Relaxed structures from a DFT study of one H2 molecule on free-standing monolayer h-BN with a single N vacancy; the relaxed defect's two sides differ

They can include metastable forms, forms that only their symmetry keeps from distorting, and reference structures, such as a clean host or a free molecule. Many lattices were held, and may come from another functional. Learned potentials proposed many of the starting structures, and made any amorphous part.

A sheet (36 B, 2 H and 35 N atoms, net moment 1 μB), relaxed in r2SCAN+rVV10:
73
Lattice="14.9898 0 0 -7.4949 12.9816 0 0 0 14" pbc="T T F"
B 7.499 11.506 5.269
N 6.265 10.787 5.443
N 8.732 10.787 5.443
B 0.004 2.854 5.548
N 0.004 4.289 5.517
B -1.246 5.004 5.535
B 1.253 5.004 5.54
N 6.249 6.432 5.548
N 8.748 6.432 5.543
B 7.498 7.154 5.516
B 9.995 7.16 5.544
N 5.008 8.608 5.544
N 7.498 8.601 5.461
N 9.989 8.608 5.538
B 6.258 9.332 5.483
B 8.739 9.331 5.481
N 1.215 2.09 5.579
N 13.781 2.09 5.577
B 2.476 2.813 5.609
B 12.521 2.813 5.602
N 2.491 4.264 5.568
N 4.992 4.265 5.625
N 7.498 4.266 5.634
N 10.004 4.265 5.616
N 12.506 4.264 5.558
B 3.743 4.988 5.586
B 6.246 4.987 5.603
B 8.751 4.987 5.598
B 11.253 4.988 5.575
N -1.247 6.447 5.55
N 1.254 6.447 5.555
N 3.751 6.436 5.568
N 11.246 6.436 5.556
B -2.498 7.166 5.566
B 0.003 7.169 5.572
B 2.505 7.166 5.574
B 5.002 7.16 5.552
N -2.501 8.61 5.602
N 0.003 8.612 5.624
N 2.508 8.61 5.608
B -3.754 9.331 5.597
B -1.25 9.331 5.649
B 3.761 9.332 5.602
B -5.021 11.493 5.631
B 5.028 11.493 5.631
B 1.091 0.649 5.744
B 13.905 0.65 5.743
N 3.723 2.1 5.702
N 6.239 2.105 5.729
N 8.757 2.105 5.724
N 11.274 2.101 5.693
B 4.984 2.821 5.688
B 7.498 2.823 5.698
B 10.013 2.821 5.68
B 1.257 9.331 5.651
N -3.765 10.774 5.663
N -1.254 10.774 5.715
N 1.261 10.774 5.716
N 3.772 10.774 5.664
B -2.513 11.49 5.725
B 0.003 11.49 5.738
B 2.52 11.49 5.725
B 3.682 0.661 5.755
B 6.229 0.664 5.757
B 8.767 0.664 5.755
B 11.315 0.661 5.75
N -5.103 12.925 5.773
N -2.537 12.931 5.765
N 0.003 12.932 5.764
N 2.544 12.931 5.761
N 5.11 12.925 5.77
H -0.023 2.338 8.477
H 0.104 3.025 8.731

A sheet (36 B, 2 H and 35 N atoms, net moment 1 μB), relaxed in r2SCAN+rVV10:
73
Lattice="14.9898 0 0 -7.4949 12.9816 0 0 0 14" pbc="T T F"
H 7.578 12.378 5.586
B 7.507 11.461 6.357
N 6.238 10.805 6.615
B 4.999 11.528 6.737
B 6.236 9.373 6.804
N 3.743 10.818 6.811
N 8.729 10.827 6.816
N 7.483 0.001 6.929
N 9.986 0 6.888
B 8.733 0.722 6.925
B 11.232 0.72 6.918
N 2.488 8.655 6.93
N 4.986 8.654 6.885
N 7.485 8.654 6.878
B 1.238 9.376 6.942
B 3.738 9.374 6.866
B 8.731 9.383 6.922
N 1.24 10.819 6.909
B -0.012 11.54 6.934
B 2.492 11.538 6.868
N 4.998 12.978 6.862
N 4.979 0.003 6.977
B 6.231 0.722 6.962
B 13.694 0.743 7.001
N 6.235 2.164 6.988
N 8.736 2.163 6.961
N 11.239 2.161 7
B 4.986 2.885 7.048
B 7.485 2.885 6.981
B 9.985 2.884 6.999
N 4.987 4.328 7.034
N 7.486 4.327 6.998
N 9.985 4.326 7.035
B 3.738 5.05 7.049
B 6.236 5.049 6.999
B 8.734 5.049 7.014
N 3.737 6.492 7
N 6.236 6.491 6.967
N 8.734 6.492 7.008
B -0.01 7.213 7.05
B 2.488 7.213 6.998
B 4.987 7.212 6.952
B 7.485 7.214 6.953
B 9.981 7.217 7.033
N -2.511 8.657 7.021
N -0.011 8.656 6.994
N 9.978 8.66 7.02
B -3.762 9.381 7.008
B -1.262 9.378 6.994
N -3.766 10.823 6.998
N -1.262 10.82 6.969
B -5.02 11.548 7
B -2.515 11.542 6.986
B 3.729 0.722 7.079
N 3.739 2.165 7.125
N 13.741 2.157 7.141
B 12.483 2.886 7.083
N 2.489 4.329 7.118
N 12.483 4.326 7.11
B -1.256 5.047 7.128
B 1.241 5.05 7.134
B 11.232 5.05 7.07
N -1.259 6.49 7.083
N 1.239 6.492 7.065
N 11.231 6.493 7.064
B -2.509 7.214 7.057
N 2.478 0.001 7.186
B 2.492 2.888 7.199
N -0.007 4.324 7.189
B 0.006 2.881 7.265
N 1.252 2.169 7.388
B 1.318 0.743 7.645
H 0.556 0.223 8.414

A sheet (36 B, 2 H and 35 N atoms, net moment 1 μB), relaxed in r2SCAN+rVV10:
73
Lattice="14.9898 0 0 -7.4949 12.9816 0 0 0 14" pbc="T T F"
B 7.502 11.589 5.301
N 7.501 8.689 5.512
B 6.261 9.419 5.528
B 8.742 9.419 5.532
N -6.255 10.873 5.483
N 6.268 10.874 5.478
N -1.206 2.181 5.64
N 1.218 2.181 5.636
B 0.006 2.945 5.611
N -2.481 4.354 5.626
N 0.006 4.379 5.586
N 2.493 4.354 5.62
B -1.243 5.094 5.604
B 1.255 5.094 5.6
B 3.746 5.077 5.634
B 6.248 5.075 5.65
B 11.256 5.077 5.641
N -3.741 6.525 5.624
N -1.245 6.537 5.618
N 1.257 6.537 5.614
N 3.753 6.525 5.617
N 6.251 6.52 5.598
N 8.751 6.52 5.601
B 5.005 7.248 5.601
B 7.501 7.242 5.569
B 9.997 7.248 5.607
B -2.496 7.256 5.633
B 0.006 7.258 5.635
B 2.508 7.256 5.627
N -4.999 8.696 5.598
N 5.011 8.696 5.591
B 3.764 9.42 5.648
N 3.725 2.189 5.743
N 11.277 2.189 5.749
B 2.478 2.903 5.659
B 4.986 2.909 5.728
B 7.501 2.91 5.742
B 10.016 2.909 5.734
B 12.523 2.903 5.664
N 4.995 4.353 5.668
N 7.501 4.354 5.682
N 10.007 4.353 5.675
B 8.754 5.075 5.653
N -2.499 8.7 5.664
N 0.006 8.701 5.683
N 2.511 8.7 5.659
B -3.752 9.42 5.654
B -1.248 9.421 5.706
B 1.26 9.421 5.703
N -3.763 10.863 5.713
N 3.776 10.863 5.709
B -5.02 11.581 5.676
B 5.033 11.581 5.673
N 2.392 0.032 5.815
N 4.96 0.038 5.806
N 7.501 0.039 5.806
N 10.042 0.038 5.806
N 12.61 0.032 5.816
B 1.092 0.739 5.79
B 3.683 0.749 5.797
B 11.319 0.749 5.799
B 13.91 0.74 5.793
B 6.232 0.752 5.798
B 8.77 0.752 5.799
N 6.242 2.193 5.768
N 8.76 2.194 5.771
N -1.252 10.863 5.766
N 1.264 10.863 5.764
B -2.511 11.579 5.773
B 0.006 11.579 5.785
B 2.524 11.579 5.771
H 7.404 12.074 8.309
H 7.357 11.441 8.699

A sheet (36 B, 2 H and 35 N atoms, net moment 1 μB), relaxed in r2SCAN+rVV10:
73
Lattice="14.9898 0 0 -7.4949 12.9816 0 0 0 14" pbc="T T F"
B 7.509 11.594 5.303
N 7.509 8.693 5.513
B 6.269 9.423 5.527
B 8.75 9.423 5.534
N -6.247 10.878 5.488
N 6.275 10.878 5.475
N -1.197 2.184 5.64
N 1.227 2.184 5.64
B 0.014 2.948 5.613
N -2.473 4.357 5.627
N 0.015 4.383 5.588
N 2.502 4.357 5.622
B -1.235 5.097 5.604
B 1.264 5.097 5.601
B 3.755 5.081 5.637
B 11.265 5.081 5.642
N -3.733 6.529 5.624
N -1.236 6.54 5.616
N 1.266 6.54 5.614
N 3.762 6.529 5.619
N 6.26 6.524 5.6
N 8.759 6.524 5.603
B 7.51 7.246 5.571
B -2.487 7.26 5.631
B 0.015 7.262 5.633
B 2.516 7.259 5.627
B 5.013 7.252 5.602
B 10.006 7.252 5.608
N -4.99 8.7 5.599
N 5.019 8.7 5.591
B 3.772 9.424 5.648
N 3.734 2.193 5.747
B 2.487 2.907 5.662
B 4.995 2.913 5.732
B 7.51 2.915 5.745
B 10.025 2.913 5.736
B 12.532 2.907 5.665
N 5.004 4.357 5.673
N 7.51 4.358 5.686
N 10.016 4.357 5.678
B 6.257 5.079 5.653
B 8.762 5.079 5.656
N -2.491 8.704 5.662
N 0.015 8.705 5.681
N 2.52 8.703 5.658
B -3.743 9.424 5.654
B -1.239 9.425 5.704
B 1.268 9.424 5.703
N -3.755 10.867 5.714
N 3.784 10.867 5.71
B -5.011 11.585 5.678
B 5.041 11.585 5.672
N 2.401 0.036 5.82
N 4.969 0.042 5.808
N 7.51 0.043 5.808
N 10.05 0.042 5.808
N 12.618 0.035 5.816
B 1.1 0.743 5.795
B 13.918 0.742 5.793
B 3.692 0.753 5.8
B 6.241 0.756 5.8
B 8.779 0.756 5.801
B 11.328 0.753 5.8
N 6.25 2.198 5.771
N 8.769 2.198 5.773
N 11.286 2.193 5.75
N -1.243 10.867 5.765
N 1.272 10.866 5.764
B -2.502 11.583 5.773
B 0.015 11.583 5.785
B 2.532 11.583 5.771
H 7.356 11.809 8.385
H 6.798 11.427 8.697
